Relaxed surfaces of TaRh6In5 (R3m)

Miller indices refer to the conventional cell with roughly a = 4.4 Å, c = 37.2 Å. A slab's termination, or an adsorbate's site, needn't be the most stable one. Unless it was free, the lattice is the bulk crystal's, which may come from another functional.

A (0001) slab (5 In, 6 Rh and 1 Ta atoms), relaxed in RPBE with the first 5 atoms held:
12
Lattice="4.5199 0 0 -2.2599 3.9143 0 0 0 25.9879" pbc="T T F"
In 2.26 1.305 11.12
Rh 0 2.61 12.278
In 0 0 12.957
Rh 2.26 1.305 14.131
Ta 0 2.61 14.967
In 0 0 7.452
Rh 2.26 1.305 8.4
In 0 2.61 9.365
Rh 0 0 15.662
Rh 2.26 1.305 17.022
Rh 0 2.61 17.424
In 0 0 18.423

A (0001) slab with H added as an adsorbate (1 H, 15 In, 18 Rh and 3 Ta atoms), relaxed in RPBE with the first 27 atoms held:
37
Lattice="0 7.8286 0 -6.7798 3.9143 0 0 0 25.9879" pbc="T T F"
In 0 0 6.314
In -2.26 3.914 6.314
In -4.52 7.829 6.314
Rh -4.52 2.61 7.313
Rh 0 2.61 7.313
Rh -2.26 6.524 7.313
Rh -2.26 1.305 7.716
Rh -4.52 5.219 7.716
Rh 0 5.219 7.716
Rh 0 0 9.076
Rh -2.26 3.914 9.076
Rh -4.52 7.829 9.076
Ta -4.52 2.61 9.771
Ta 0 2.61 9.771
Ta -2.26 6.524 9.771
Rh -2.26 1.305 10.607
Rh -4.52 5.219 10.607
Rh 0 5.219 10.607
In 0 0 11.781
In -2.26 3.914 11.781
In -4.52 7.829 11.781
Rh -4.52 2.61 12.46
Rh 0 2.61 12.46
Rh -2.26 6.524 12.46
In -2.26 1.305 13.618
In -4.52 5.219 13.618
In 0 5.219 13.618
In -4.521 2.621 15.354
In -6.768 6.515 15.354
In -2.274 6.515 15.354
Rh -0.002 5.217 16.336
Rh -2.261 9.132 16.336
Rh -4.522 5.217 16.471
In -2.24 3.9 17.256
In -0.023 7.813 17.257
In -4.521 7.852 17.257
H -4.487 5.183 18.11

A (0001) slab with H added as an adsorbate (1 H, 15 In, 18 Rh and 3 Ta atoms), relaxed in RPBE with the first 24 atoms held:
37
Lattice="0 7.8286 0 -6.7798 3.9143 0 0 0 25.9879" pbc="T T F"
In 0 0 6.202
In -2.26 3.914 6.202
In -4.52 7.829 6.202
Rh -2.26 1.305 7.15
Rh -4.52 5.219 7.15
Rh 0 5.219 7.15
In -4.52 2.61 8.115
In 0 2.61 8.115
In -2.26 6.524 8.115
In -2.26 1.305 9.87
In -4.52 5.219 9.87
In 0 5.219 9.87
Rh -4.52 2.61 11.028
Rh 0 2.61 11.028
Rh -2.26 6.524 11.028
In 0 0 11.707
In -2.26 3.914 11.707
In -4.52 7.829 11.707
Rh -2.26 1.305 12.881
Rh -4.52 5.219 12.881
Rh 0 5.219 12.881
Ta -4.52 2.61 13.717
Ta 0 2.61 13.717
Ta -2.26 6.524 13.717
Rh -6.733 3.942 14.455
Rh -2.307 3.942 14.455
Rh -4.52 7.774 14.455
Rh -2.26 1.305 15.766
Rh 0 5.219 15.766
Rh -4.52 2.654 16.178
Rh -6.741 6.501 16.178
Rh -2.299 6.501 16.178
Rh -4.52 5.219 16.464
In -2.145 3.848 17.208
In -0.115 7.762 17.208
In -4.52 7.961 17.208
H -4.52 5.219 18.016

A (0001) slab with S added as an adsorbate (15 In, 18 Rh, 1 S and 3 Ta atoms), relaxed in RPBE with the first 27 atoms held:
37
Lattice="0 7.8286 0 -6.7798 3.9143 0 0 0 25.9879" pbc="T T F"
In 0 0 6.314
In -2.26 3.914 6.314
In -4.52 7.829 6.314
Rh -4.52 2.61 7.313
Rh 0 2.61 7.313
Rh -2.26 6.524 7.313
Rh -2.26 1.305 7.716
Rh -4.52 5.219 7.716
Rh 0 5.219 7.716
Rh 0 0 9.076
Rh -2.26 3.914 9.076
Rh -4.52 7.829 9.076
Ta -4.52 2.61 9.771
Ta 0 2.61 9.771
Ta -2.26 6.524 9.771
Rh -2.26 1.305 10.607
Rh -4.52 5.219 10.607
Rh 0 5.219 10.607
In 0 0 11.781
In -2.26 3.914 11.781
In -4.52 7.829 11.781
Rh -4.52 2.61 12.46
Rh 0 2.61 12.46
Rh -2.26 6.524 12.46
In -2.26 1.305 13.618
In -4.52 5.219 13.618
In 0 5.219 13.618
In -4.52 2.62 15.355
In -6.765 6.49 15.359
In -2.275 6.49 15.359
Rh -0.083 5.167 16.358
Rh -4.52 5.275 16.36
Rh -2.177 9.082 16.358
In -4.52 7.955 17.242
In -2.258 3.773 17.464
In -0.002 7.687 17.464
S -4.52 4.563 18.633

A (0001) slab with S added as an adsorbate (15 In, 18 Rh, 1 S and 3 Ta atoms), relaxed in RPBE with the first 27 atoms held:
37
Lattice="0 7.8286 0 -6.7798 3.9143 0 0 0 25.9879" pbc="T T F"
In 0 0 6.314
In -2.26 3.914 6.314
In -4.52 7.829 6.314
Rh -4.52 2.61 7.313
Rh 0 2.61 7.313
Rh -2.26 6.524 7.313
Rh -2.26 1.305 7.716
Rh -4.52 5.219 7.716
Rh 0 5.219 7.716
Rh 0 0 9.076
Rh -2.26 3.914 9.076
Rh -4.52 7.829 9.076
Ta -4.52 2.61 9.771
Ta 0 2.61 9.771
Ta -2.26 6.524 9.771
Rh -2.26 1.305 10.607
Rh -4.52 5.219 10.607
Rh 0 5.219 10.607
In 0 0 11.781
In -2.26 3.914 11.781
In -4.52 7.829 11.781
Rh -4.52 2.61 12.46
Rh 0 2.61 12.46
Rh -2.26 6.524 12.46
In -2.26 1.305 13.618
In -4.52 5.219 13.618
In 0 5.219 13.618
In -4.543 2.623 15.374
In 0 2.583 15.374
In -2.259 6.524 15.356
Rh -4.475 5.245 16.324
Rh -0.03 5.231 16.37
Rh -2.265 9.101 16.37
In -2.227 3.84 17.38
In -4.568 7.895 17.38
In -0.078 7.784 17.522
S -4.83 5.04 18.655

A (0001) slab with S added as an adsorbate (15 In, 18 Rh, 1 S and 3 Ta atoms), relaxed in RPBE with the first 27 atoms held:
37
Lattice="0 7.8286 0 -6.7798 3.9143 0 0 0 25.9879" pbc="T T F"
In 0 0 6.314
In -2.26 3.914 6.314
In -4.52 7.829 6.314
Rh -4.52 2.61 7.313
Rh 0 2.61 7.313
Rh -2.26 6.524 7.313
Rh -2.26 1.305 7.716
Rh -4.52 5.219 7.716
Rh 0 5.219 7.716
Rh 0 0 9.076
Rh -2.26 3.914 9.076
Rh -4.52 7.829 9.076
Ta -4.52 2.61 9.771
Ta 0 2.61 9.771
Ta -2.26 6.524 9.771
Rh -2.26 1.305 10.607
Rh -4.52 5.219 10.607
Rh 0 5.219 10.607
In 0 0 11.781
In -2.26 3.914 11.781
In -4.52 7.829 11.781
Rh -4.52 2.61 12.46
Rh 0 2.61 12.46
Rh -2.26 6.524 12.46
In -2.26 1.305 13.618
In -4.52 5.219 13.618
In 0 5.219 13.618
In -0.008 2.614 15.377
In -2.252 6.528 15.377
In -4.52 10.429 15.377
Rh -4.52 5.219 16.282
Rh -2.26 1.305 16.394
Rh 0 5.219 16.394
In -2.232 3.898 17.466
In -0.028 7.812 17.466
In -4.52 7.861 17.466
S -4.52 5.219 18.643
